Relaxed structures from a DFT study of a vacancy of As in GaAs (F-43m)

They can include metastable forms and reference structures, such as a clean host or a free molecule. Learned potentials proposed many of the starting structures, and made any amorphous part.

A periodic cell (As127Ga128, charge -1), relaxed in r2SCAN:
255
Lattice="-11.3357 11.3357 11.3357 11.3357 -11.3357 11.3357 11.3357 11.3357 -11.3357" pbc="T T T"
Ga 11.314 11.344 -11.301
As 12.742 9.918 -9.899
Ga 11.32 8.493 -8.495
As 9.901 9.919 -7.086
Ga 8.479 8.492 -5.681
Ga 14.155 8.488 -5.681
Ga 11.32 11.345 -5.678
As 9.891 7.067 -4.273
As 15.586 7.075 -4.273
As 7.077 9.918 -4.254
As 12.742 9.919 -4.273
As 4.252 7.072 -4.247
As 4.248 12.765 -4.247
Ga 14.16 5.647 -2.872
Ga 11.314 8.493 -2.872
Ga 8.488 5.646 -2.844
Ga 5.669 8.495 -2.831
Ga 2.831 11.342 -2.831
Ga 8.5 11.338 -2.841
Ga 5.67 14.193 -2.84
Ga 2.842 17.029 -2.821
As 12.724 7.056 -1.483
As 1.388 1.445 -1.354
As 7.08 1.412 -1.391
As 12.747 1.426 -1.414
As 18.429 1.422 -1.423
As 4.247 4.243 -1.404
As 9.912 4.245 -1.418
As 15.583 4.258 -1.433
As 7.093 7.08 -1.414
As 4.25 9.918 -1.418
As 9.925 9.916 -1.432
As 7.089 12.762 -1.423
As 4.253 15.593 -1.404
As 1.421 18.425 -1.391
Ga 14.128 8.461 -0.076
Ga 5.66 -0.007 0.022
Ga 11.336 0.003 0.004
Ga 17.005 0.006 -0.005
Ga 8.502 2.834 0.01
Ga 2.825 2.854 0.035
Ga 14.166 2.857 0.003
Ga 5.67 5.669 0.004
Ga 11.335 5.668 -0.008
Ga 2.827 8.5 -0.005
Ga 8.525 8.499 0.003
Ga 5.674 11.337 -0.005
Ga 2.83 14.168 0.004
Ga -0.001 17.003 0.01
Ga 5.676 16.983 0.035
As 7.094 -1.417 1.436
As 12.758 -1.418 1.417
As 18.413 -1.416 1.417
As 4.251 1.426 1.436
As 9.932 1.431 1.428
As 15.588 1.43 1.41
As 21.227 1.434 1.436
As 1.399 4.277 1.436
As 7.098 4.265 1.428
As 12.768 4.291 1.431
As 4.249 7.091 1.417
As 9.959 7.101 1.431
As 1.403 9.917 1.41
As 7.097 9.92 1.411
As 4.251 12.746 1.417
As 1.402 15.572 1.428
As 7.102 15.56 1.436
As 4.25 18.41 1.436
Ga 11.357 -2.844 2.844
Ga 2.819 0.014 2.844
Ga 8.516 0.009 2.841
Ga 14.176 0.008 2.829
Ga 19.814 0.009 2.844
Ga 5.676 2.848 2.841
Ga -0.053 2.886 2.845
Ga 11.353 2.865 2.834
Ga 16.985 2.863 2.837
Ga 2.824 5.69 2.844
Ga 8.532 5.686 2.834
Ga -0.03 8.519 2.837
Ga 5.675 8.509 2.829
Ga 2.825 11.328 2.829
Ga 8.531 11.318 2.837
Ga 5.677 14.147 2.844
Ga -0.032 14.151 2.834
Ga 2.824 16.989 2.841
Ga 14.171 5.754 2.852
Ga 11.421 8.504 2.851
As 4.25 -1.417 4.249
As 9.935 -1.417 4.25
As 15.586 -1.417 4.249
As 1.386 1.447 4.245
As 12.77 1.435 4.245
As -1.498 4.331 4.236
As 4.25 4.268 4.25
As 15.586 4.296 4.25
As 7.103 7.103 4.245
As -1.463 9.918 4.25
As 4.25 9.918 4.249
As 9.964 9.919 4.25
As 1.398 12.734 4.245
As 4.25 15.569 4.25
As 7.114 1.447 4.254
As 18.402 1.435 4.254
As 9.999 4.331 4.263
As 1.398 7.103 4.254
As 12.978 7.311 4.335
As 7.103 12.734 4.254
As -1.498 15.506 4.263
As 1.386 18.39 4.254
Ga -2.921 8.503 5.648
Ga 8.516 -2.843 5.658
Ga 14.176 -2.842 5.67
Ga 5.681 0.014 5.655
Ga 11.357 0.009 5.655
Ga 16.996 0.008 5.67
Ga 2.824 2.848 5.658
Ga -2.853 2.865 5.665
Ga 8.553 2.886 5.654
Ga 14.186 2.863 5.663
Ga -0.032 5.686 5.665
Ga 5.677 5.69 5.655
Ga 11.469 5.802 5.653
Ga 2.825 8.509 5.67
Ga 8.53 8.519 5.663
Ga -0.03 11.318 5.662
Ga 5.675 11.328 5.67
Ga -2.969 14.035 5.653
Ga 2.824 14.147 5.655
Ga -0.053 16.951 5.654
Ga 5.676 16.989 5.658
As 9.932 -4.265 7.071
As 7.094 -1.418 7.063
As 12.759 -1.416 7.082
As -1.432 1.431 7.071
As 4.25 1.426 7.063
As 9.945 1.434 7.063
As -4.268 4.291 7.068
As 1.402 4.265 7.071
As 7.102 4.277 7.063
As 12.774 4.283 7.083
As -7.062 7.118 7.128
As -1.458 7.101 7.068
As 4.251 7.091 7.082
As 9.95 7.107 7.084
As -4.285 9.896 7.127
As 1.403 9.92 7.089
As 7.097 9.917 7.089
As -7.108 12.719 7.128
As -1.45 12.73 7.083
As 4.249 12.746 7.082
As -4.274 15.554 7.083
As 1.398 15.56 7.063
Ga 11.335 -8.502 8.507
Ga 8.502 -5.669 8.489
Ga 14.166 -5.692 8.496
Ga 5.66 -2.827 8.477
Ga 11.336 -2.837 8.495
Ga 2.84 -0.007 8.477
Ga 8.522 0.008 8.464
Ga -0.001 2.834 8.489
Ga 5.676 2.854 8.464
Ga 11.348 2.855 8.491
Ga -2.835 5.668 8.507
Ga 2.83 5.669 8.495
Ga 8.523 5.68 8.491
Ga -0.024 8.499 8.496
Ga 5.674 8.5 8.504
Ga 11.361 8.51 8.515
Ga -2.861 11.327 8.514
Ga 2.826 11.337 8.504
Ga 8.525 11.338 8.496
Ga -5.677 14.143 8.514
Ga -0.022 14.156 8.491
Ga 5.67 14.168 8.495
Ga -5.629 8.462 8.575
Ga -8.542 11.375 8.575
As 9.912 -7.079 9.917
As 12.747 -4.26 9.913
As 7.08 -4.247 9.89
As 4.25 -1.417 9.894
As 9.911 -1.414 9.903
As 1.421 1.412 9.89
As 7.112 1.445 9.852
As 12.743 1.422 9.922
As -1.412 4.245 9.917
As 4.253 4.243 9.903
As 9.924 4.257 9.917
As 1.407 7.079 9.913
As 7.089 7.075 9.922
As -7.086 9.919 9.941
As -1.425 9.916 9.931
As 4.25 9.918 9.917
As 9.925 9.921 9.932
As -4.224 7.057 9.982
Ga 8.488 -8.48 11.343
Ga 11.313 -5.655 11.343
Ga 5.659 -5.642 11.32
Ga 8.476 -2.826 11.32
Ga 0.025 -0.009 11.321
Ga 5.707 0.04 11.259
Ga 11.311 0.002 11.339
Ga -2.813 2.821 11.344
Ga 2.841 2.807 11.321
Ga 8.501 2.833 11.327
Ga 0.012 5.646 11.344
Ga 5.669 5.644 11.339
Ga 2.831 8.495 11.33
Ga 8.5 8.498 11.34
Ga -8.496 8.508 11.358
Ga -2.814 8.493 11.371
As 4.227 -4.219 12.706
As 1.45 -1.44 12.707
As 7.052 -1.394 12.706
As 4.273 1.384 12.707
As 4.248 7.072 12.746
As 7.062 -7.053 12.751
As 9.886 -4.229 12.751
As -1.386 1.394 12.752
As 9.878 1.4 12.767
As 1.439 4.219 12.752
As 7.068 4.21 12.766
As -1.391 7.067 12.771
As 9.904 7.071 12.764
Ga 5.235 -2.402 14.071
Ga 3.268 -0.434 14.074
Ga 8.366 -5.533 14.182
Ga 8.415 -0.002 14.187
Ga 0.134 2.699 14.182
Ga 5.666 2.748 14.187
Ga -2.782 5.616 14.18
Ga 2.851 5.638 14.172
Ga 8.483 5.637 14.17
Ga -5.655 8.488 14.18
Ga 5.66 8.494 14.165
As 6.857 -4.024 15.499
As 1.643 1.19 15.5
As -1.337 4.17 15.572
As 4.25 4.205 15.585
As -4.221 7.054 15.581
As 1.434 7.066 15.589
As 7.066 7.066 15.581
As 6.858 1.191 15.67
Ga 5.666 -5.582 16.983
Ga 0.086 -0.001 16.983
Ga 2.834 2.747 16.983
Ga -2.804 2.816 17
Ga 0.017 5.637 17
Ga 5.649 5.638 16.998
Ga 3.263 -2.404 17.097
Ga 5.234 -0.432 17.096
As -1.377 1.401 18.404
As -4.237 4.237 18.407
As 1.433 4.21 18.404
As 1.449 -1.394 18.464

A periodic cell (As127Ga128, charge -1), relaxed in HSE06:
255
Lattice="-11.3671 11.3671 11.3671 11.3671 -11.3671 11.3671 11.3671 11.3671 -11.3671" pbc="T T T"
As 12.795 7.102 -7.104
As 9.939 9.931 -7.101
Ga 5.697 5.672 -5.67
Ga 11.389 5.672 -5.674
Ga 17.043 5.687 -5.675
Ga 8.545 8.488 -5.675
Ga 11.343 11.371 -5.681
Ga 8.438 14.229 -5.684
Ga 5.723 11.291 -5.643
As 6.874 15.717 -4.492
As 4.262 7.083 -4.253
As 12.778 9.951 -4.257
As 9.905 12.803 -4.279
As 7.135 4.267 -4.232
As 12.806 4.259 -4.243
As 18.453 4.267 -4.243
As 9.972 7.084 -4.245
As 7.132 9.881 -4.234
Ga 5.682 14.229 -2.929
Ga 11.385 2.844 -2.81
Ga 17.032 2.845 -2.812
Ga 5.692 2.85 -2.827
Ga 2.832 5.675 -2.827
Ga 8.578 5.671 -2.789
Ga 14.226 5.68 -2.812
Ga 5.692 8.488 -2.821
Ga 11.38 8.516 -2.82
Ga 8.524 11.36 -2.842
As 7.087 12.803 -1.462
As 4.262 15.63 -1.467
As 1.402 1.441 -1.394
As 7.118 1.434 -1.407
As 12.804 1.436 -1.38
As 18.448 1.421 -1.388
As 4.262 4.263 -1.403
As 15.629 4.263 -1.375
As 1.406 7.092 -1.407
As 7.122 7.084 -1.394
As 12.81 7.105 -1.388
As 4.265 9.931 -1.428
As 9.952 9.946 -1.415
As 10.027 4.277 -1.339
Ga 5.686 0.006 0.002
Ga 17.042 -0.015 0.025
Ga 22.712 0.009 0.013
Ga 8.556 2.844 0.019
Ga 2.832 2.853 0.023
Ga 5.693 5.672 0.023
Ga 2.838 8.519 0.002
Ga 8.547 8.516 0.013
Ga 5.686 11.371 -0.024
Ga 2.859 14.213 -0.03
Ga 8.506 14.211 -0.032
Ga 5.665 17.047 -0.03
Ga 2.839 19.888 -0.024
Ga 14.209 2.862 0.087
Ga 19.755 2.855 0.137
Ga 11.503 5.67 0.136
Ga 17.049 5.663 0.087
As 7.113 -1.416 1.416
As 4.261 1.423 1.428
As 9.987 1.436 1.438
As 21.28 1.421 1.444
As 1.401 4.267 1.439
As 7.123 4.259 1.439
As 4.263 7.102 1.428
As 9.978 7.105 1.444
As 1.411 9.942 1.416
As 7.109 9.951 1.412
As -1.395 12.808 1.403
As 4.26 12.783 1.408
As 1.439 15.634 1.402
As 7.086 15.626 1.402
As -1.407 18.459 1.407
As 1.415 21.309 1.412
As 15.605 1.374 1.452
As 18.241 4.175 1.651
As 13.017 4.35 1.65
Ga 14.168 -0.076 2.802
Ga 2.834 -0.004 2.84
Ga 8.549 0.004 2.839
Ga 5.691 2.838 2.849
Ga 11.454 2.862 2.843
Ga 2.833 5.687 2.849
Ga -0.024 8.521 2.839
Ga 5.69 8.529 2.84
Ga -2.822 11.404 2.833
Ga 2.84 11.363 2.835
Ga 8.523 11.373 2.839
Ga 0.022 14.22 2.832
Ga 5.676 14.205 2.834
Ga -2.827 17.042 2.833
Ga 2.849 17.054 2.834
Ga 0.001 19.886 2.839
Ga 19.867 -0.015 2.85
Ga -0.03 2.845 2.86
Ga 8.555 5.68 2.86
Ga 11.392 8.541 2.85
Ga 16.618 2.736 3.274
Ga 14.64 5.789 3.273
As 12.819 1.374 4.238
As 4.262 -1.421 4.263
As 9.952 -1.436 4.26
As 15.629 -1.445 4.263
As 1.407 1.416 4.261
As 7.117 1.416 4.265
As 18.44 1.374 4.287
As -1.468 4.263 4.263
As 4.262 4.263 4.263
As 9.992 4.263 4.263
As 1.407 7.11 4.265
As 7.117 7.11 4.261
As 12.819 7.151 4.287
As 4.262 9.946 4.263
As -1.428 9.961 4.26
As 9.952 9.961 4.266
As -4.253 12.809 4.263
As 1.427 12.79 4.262
As 7.097 12.79 4.264
As -1.404 15.63 4.263
As 4.262 15.63 4.263
As -4.253 18.45 4.262
Ga 14.64 2.736 5.252
Ga 16.618 5.789 5.252
Ga 11.352 -5.692 5.693
Ga 14.215 -2.866 5.677
Ga 2.839 -2.838 5.69
Ga 8.523 -2.848 5.687
Ga 5.69 -0.004 5.685
Ga 11.392 -0.015 5.675
Ga 2.833 2.838 5.676
Ga 8.555 2.845 5.666
Ga -0.03 5.68 5.666
Ga 5.691 5.687 5.676
Ga 11.454 5.663 5.683
Ga -2.867 8.541 5.675
Ga 2.834 8.529 5.685
Ga 8.549 8.521 5.686
Ga 0.001 11.373 5.687
Ga 5.685 11.363 5.69
Ga -2.827 14.217 5.693
Ga 2.849 14.205 5.692
Ga 8.502 14.22 5.693
As 13.017 4.175 6.875
As 12.757 -7.109 7.135
As 4.26 -4.257 7.118
As 9.931 -4.275 7.119
As 7.109 -1.425 7.114
As 12.792 -1.449 7.1
As 4.263 1.423 7.097
As 9.978 1.421 7.082
As 15.654 1.374 7.073
As 1.401 4.259 7.086
As 7.123 4.267 7.086
As -1.454 7.105 7.082
As 4.261 7.102 7.097
As 9.987 7.089 7.088
As 7.113 9.942 7.11
As -4.267 9.974 7.1
As 1.415 9.951 7.114
As -7.105 12.809 7.114
As -1.407 12.801 7.119
As 4.264 12.783 7.118
As 9.919 12.808 7.123
Ga 11.503 2.855 8.389
Ga -2.979 5.67 8.389
Ga 14.209 5.663 8.438
Ga 11.366 -2.854 8.526
Ga 5.685 -2.846 8.549
Ga 2.838 0.006 8.524
Ga 8.547 0.009 8.512
Ga 14.217 -0.015 8.5
Ga -0.032 2.844 8.507
Ga 5.693 2.853 8.503
Ga 2.832 5.672 8.503
Ga 8.556 5.681 8.507
Ga -5.692 8.541 8.5
Ga -0.022 8.516 8.512
Ga 5.686 8.519 8.524
Ga 11.367 8.532 8.525
Ga -8.535 11.404 8.546
Ga -2.841 11.379 8.526
Ga 2.839 11.371 8.549
Ga 8.512 11.376 8.547
Ga 11.314 -8.513 8.578
Ga 8.506 -5.686 8.557
As 9.952 -1.421 9.94
As 1.406 1.434 9.932
As 7.122 1.441 9.92
As 12.81 1.421 9.914
As 10.027 4.249 9.865
As -1.503 4.277 9.865
As 4.262 4.263 9.929
As -4.286 7.105 9.914
As 1.402 7.084 9.92
As 7.118 7.092 9.932
As 12.804 7.089 9.905
As -1.427 9.946 9.94
As -7.108 9.961 9.94
As 9.864 -7.119 10.028
As 7.087 -4.278 9.987
As 4.265 -1.406 9.953
As 4.259 9.931 9.953
As 9.94 9.946 9.952
Ga 5.692 0.037 11.347
Ga 11.38 0.009 11.345
Ga 8.578 2.854 11.314
Ga -0.053 5.671 11.314
Ga 11.385 5.681 11.335
Ga -2.855 8.516 11.345
Ga 2.833 8.488 11.347
Ga 11.335 -5.686 11.386
Ga 2.85 -2.826 11.392
Ga 8.524 -2.835 11.368
Ga -0.001 0.012 11.366
Ga 2.832 2.85 11.352
Ga 5.692 5.675 11.352
Ga 8.526 8.513 11.366
Ga 0 11.36 11.368
As 9.905 -4.278 12.805
As 4.287 -4.216 12.819
As 1.425 -1.393 12.792
As 7.132 -1.355 12.76
As -1.436 1.434 12.774
As 4.262 1.442 12.778
As 1.39 4.267 12.757
As 7.135 4.258 12.757
As -7.103 7.11 12.775
As -1.448 7.084 12.77
As 4.263 7.083 12.778
As 1.392 9.881 12.76
As 7.1 9.918 12.792
Ga 8.438 -5.704 14.21
Ga 5.723 -2.766 14.169
Ga 2.848 0.024 14.216
Ga -0.015 2.85 14.2
Ga 5.697 2.854 14.195
Ga -2.865 5.672 14.199
Ga 2.827 5.672 14.195
Ga -5.682 8.529 14.202
Ga -0.021 8.488 14.2
Ga 5.676 8.501 14.216
As 7.073 -4.216 15.605
As 4.262 -1.397 15.63
As 1.411 1.442 15.629
As -1.439 4.263 15.63
As 4.262 4.263 15.63
As -4.27 7.102 15.629
As 1.411 7.083 15.63
Ga 5.676 0.024 17.044
Ga 2.801 -2.766 17.091
Ga -0.021 0.037 17.059
Ga 2.827 2.854 17.065
As 4.238 -4.216 18.44
As 1.392 -1.355 18.5

A periodic cell (As127Ga128, charge +3), relaxed in DD-r2SCAN (8.6% exact exchange):
255
Lattice="-11.3151 11.3151 11.3151 11.3151 -11.3151 11.3151 11.3151 11.3151 -11.3151" pbc="T T T"
Ga 11.291 11.274 -11.275
As 12.735 9.887 -9.888
As 9.895 12.724 -9.888
Ga 11.307 8.477 -8.477
Ga 8.475 11.304 -8.473
As 7.077 7.075 -7.075
As 12.729 7.07 -7.071
As 9.9 9.899 -7.069
As 7.07 12.73 -7.069
Ga 11.319 5.656 -5.657
Ga 16.944 5.669 -5.67
Ga 8.494 8.485 -5.653
Ga 14.137 8.489 -5.66
Ga 5.656 11.324 -5.653
Ga 11.312 11.312 -5.651
Ga 8.482 14.142 -5.651
Ga 5.66 16.966 -5.66
Ga 5.715 5.645 -5.645
As 7.084 9.913 -4.25
As 7.112 4.243 -4.243
As 12.729 4.243 -4.243
As 18.345 4.243 -4.243
As 9.909 7.075 -4.243
As 15.548 7.075 -4.243
As 4.246 12.738 -4.243
As 4.246 18.378 -4.243
Ga 5.715 2.841 -2.841
Ga 11.319 2.83 -2.83
Ga 16.944 2.816 -2.817
Ga 8.513 5.669 -2.817
Ga 14.138 5.656 -2.83
Ga 5.697 8.527 -2.805
Ga 11.321 8.489 -2.827
Ga 2.84 11.342 -2.817
Ga 8.494 11.324 -2.822
Ga 5.66 14.15 -2.827
Ga 3.137 5.966 -2.52
As 1.451 1.382 -1.383
As 7.077 1.411 -1.411
As 12.729 1.415 -1.416
As 18.373 1.409 -1.409
As 4.274 4.205 -1.383
As 9.909 4.243 -1.411
As 15.548 4.243 -1.411
As 7.084 7.077 -1.409
As 12.728 7.07 -1.416
As 4.247 9.913 -1.409
As 9.903 9.902 -1.415
As 1.414 12.738 -1.411
As 7.072 12.732 -1.415
As 4.241 15.558 -1.416
As 1.413 18.378 -1.411
Ga 5.654 0.003 -0.003
Ga 11.308 0.009 -0.009
Ga 16.959 -0.011 0.011
Ga 8.494 2.833 -0.001
Ga 14.136 2.827 0.003
Ga 19.76 2.805 0.041
Ga 5.697 5.681 0.041
Ga 11.321 5.659 0.003
Ga 16.963 5.652 -0.001
Ga 2.851 8.527 0.041
Ga 8.499 8.497 0.011
Ga 14.15 8.477 -0.009
Ga 0.004 11.324 -0.001
Ga 5.667 11.328 0.011
Ga 2.83 14.15 0.003
Ga -0.003 16.966 0.003
Ga 5.648 16.979 -0.009
Ga 2.823 19.792 -0.001
Ga 2.816 2.841 0.058
Ga 0.011 5.645 0.058
As 7.067 -1.41 1.41
As 12.735 -1.402 1.401
As 18.382 -1.419 1.419
As 4.245 1.411 1.421
As 9.9 1.417 1.413
As 15.554 1.415 1.416
As 7.084 4.236 1.427
As 12.729 4.243 1.414
As 18.373 4.25 1.427
As -1.418 7.075 1.421
As 4.247 7.077 1.427
As 9.903 7.071 1.416
As 15.557 7.069 1.413
As 1.407 9.913 1.427
As 7.075 9.905 1.419
As 12.722 9.887 1.401
As -1.412 12.73 1.413
As 4.242 12.732 1.416
As 9.897 12.726 1.408
As 1.414 15.558 1.414
As 7.058 15.551 1.401
As -1.415 18.384 1.416
As 4.239 18.386 1.413
As 1.413 4.243 1.455
Ga 5.644 -2.818 2.818
Ga 11.291 -2.788 2.788
Ga 16.969 -2.832 2.831
Ga 2.823 0.001 2.838
Ga 8.475 0.013 2.818
Ga 14.138 0.009 2.83
Ga 5.656 2.833 2.838
Ga 11.312 2.835 2.826
Ga 16.963 2.822 2.838
Ga -2.829 5.652 2.838
Ga 8.494 5.664 2.838
Ga 14.145 5.651 2.826
Ga 0.004 8.485 2.838
Ga 5.667 8.497 2.842
Ga 11.319 8.477 2.83
Ga -2.817 11.304 2.818
Ga 2.835 11.324 2.838
Ga 8.488 11.317 2.831
Ga 0.006 14.142 2.826
Ga 5.648 14.148 2.83
Ga -2.821 16.967 2.83
Ga 2.821 16.974 2.826
Ga -0.013 2.816 2.856
Ga 2.84 5.669 2.856
As 7.058 -4.238 4.238
As 12.767 -4.212 4.211
As 4.239 -1.413 4.244
As 9.895 -1.402 4.238
As 15.56 -1.408 4.24
As 7.07 1.417 4.244
As 12.728 1.423 4.24
As 9.901 4.243 4.244
As 15.556 4.243 4.244
As -4.243 7.069 4.244
As 7.072 7.071 4.246
As 12.729 7.063 4.24
As -1.412 9.899 4.244
As 4.242 9.902 4.246
As 9.897 9.894 4.24
As -4.231 12.724 4.238
As 1.413 12.73 4.244
As 7.065 12.726 4.24
As -1.406 15.558 4.24
As 4.233 15.558 4.24
As 1.413 1.411 4.252
As -1.419 4.243 4.252
As 4.246 4.243 4.252
As 1.414 7.075 4.252
Ga 11.005 -5.349 5.349
Ga 8.445 -2.788 5.634
Ga 11.302 0.027 5.645
Ga 14.155 8.459 5.645
Ga -5.618 11.274 5.634
Ga -2.802 14.131 5.645
Ga 14.131 -2.771 5.67
Ga 5.648 0.009 5.651
Ga 2.827 2.83 5.662
Ga 8.482 2.835 5.656
Ga 14.142 2.833 5.659
Ga 0 5.656 5.662
Ga 5.66 5.659 5.664
Ga 11.315 5.653 5.659
Ga -2.821 8.477 5.651
Ga 2.83 8.489 5.664
Ga 8.486 8.477 5.662
Ga 0.006 11.312 5.656
Ga 5.648 11.316 5.662
Ga 11.326 11.256 5.67
Ga 2.823 14.145 5.659
Ga 8.427 14.156 5.67
As 15.589 -4.212 7.034
As 9.868 12.697 7.034
As 9.868 -4.212 7.11
As 1.414 -1.415 7.072
As 7.058 -1.402 7.079
As 12.729 -1.374 7.072
As -1.414 1.415 7.072
As 4.241 1.415 7.072
As 9.896 1.423 7.072
As -4.244 4.243 7.072
As 1.413 4.243 7.072
As 7.071 4.243 7.072
As 12.729 4.243 7.072
As -1.414 7.07 7.072
As 4.241 7.07 7.072
As 9.896 7.063 7.072
As -4.231 9.887 7.079
As 1.413 9.9 7.072
As 7.058 9.887 7.065
As 12.729 9.859 7.072
As -7.041 12.697 7.11
As -1.406 12.726 7.072
As 4.233 12.726 7.072
Ga 8.427 -5.67 8.474
Ga 5.648 -2.83 8.481
Ga 11.326 -2.771 8.474
Ga 2.83 -0.003 8.48
Ga 8.486 0.009 8.481
Ga 0 2.83 8.482
Ga 5.66 2.827 8.48
Ga 11.315 2.833 8.485
Ga -2.833 5.659 8.48
Ga 2.827 5.656 8.482
Ga 8.482 5.651 8.488
Ga 14.142 5.653 8.485
Ga -5.659 8.477 8.481
Ga -0.003 8.489 8.48
Ga 5.648 8.477 8.493
Ga 11.302 8.459 8.498
Ga -2.821 11.316 8.481
Ga 2.821 11.312 8.488
Ga 8.445 11.274 8.51
Ga 11.005 -8.795 8.795
As 9.868 -7.034 9.932
As 7.065 -4.24 9.904
As 12.691 -4.212 9.932
As 4.242 -1.416 9.898
As 9.897 -1.408 9.904
As 1.414 1.411 9.892
As 7.072 1.415 9.898
As -1.419 4.243 9.892
As 4.246 4.243 9.892
As 9.901 4.243 9.899
As -4.245 7.071 9.898
As 1.413 7.075 9.892
As 7.07 7.069 9.9
As -7.07 9.894 9.904
As -1.415 9.902 9.898
As 4.239 9.899 9.9
As 9.895 9.888 9.906
Ga 8.488 -2.832 11.312
Ga 0.004 0.001 11.306
Ga 5.667 -0.011 11.302
Ga -2.829 2.833 11.306
Ga 2.84 2.816 11.288
Ga 8.494 2.822 11.306
Ga -0.013 5.669 11.288
Ga 5.656 5.652 11.306
Ga -2.84 8.497 11.302
Ga 2.823 8.485 11.306
Ga 8.475 8.473 11.326
As 7.076 -1.419 12.725
As 4.247 1.409 12.717
As 1.413 4.243 12.688
As 7.084 4.25 12.716
As -1.42 7.077 12.717
As 4.245 7.075 12.723
Ga 5.667 -2.842 14.133
Ga 2.851 -0.041 14.103
Ga 0.011 2.841 14.086
Ga 5.697 2.805 14.103
Ga 2.816 5.645 14.086
Ga -2.87 5.681 14.103
As 1.375 1.382 15.526
As -1.447 4.205 15.526
As 4.274 4.281 15.526
As 4.247 -1.427 15.553
Ga 3.137 2.52 16.664
Ga 2.816 -0.059 19.789
